Relaxed crystal structures

Ta3O7F (Cmmm), relaxed in r2SCAN:
{"group": "Cmmm", "cell": {"a": 6.443, "b": 10.71, "c": 3.843}, "sites": [["Ta", "2a", 0, 0, 0], ["Ta", "4i", 0, 0.302, 0], ["O", "2d", 0, 0, 0.5], ["O", "4j", 0, 0.3147, 0.5], ["O", "8p", 0.1913, 0.1463, 0], ["F", "2b", 0.5, 0, 0]]}

Ta3O7F (Cmmm), relaxed in r2SCAN:
{"group": "Cmmm", "cell": {"a": 20.74, "b": 3.842, "c": 3.915}, "sites": [["Ta", "2a", 0, 0, 0], ["Ta", "4g", 0.1844, 0, 0], ["F", "2d", 0, 0, 0.5], ["O", "2b", 0.5, 0, 0], ["O", "4g", 0.093, 0, 0], ["O", "4g", 0.2902, 0, 0], ["O", "4h", 0.1849, 0, 0.5]]}

Ta3O7F (Cmm2), relaxed in r2SCAN:
{"group": "Cmm2", "cell": {"a": 6.439, "b": 10.696, "c": 3.854}, "sites": [["Ta", "2a", 0, 0, 0.032], ["Ta", "4e", 0, 0.302, -0.0125], ["O", "2a", 0, 0, 0.5098], ["O", "4e", 0, 0.3141, 0.497], ["O", "8f", 0.1913, 0.1461, -0.0014], ["F", "2b", 0.5, 0, -0.0018]]}
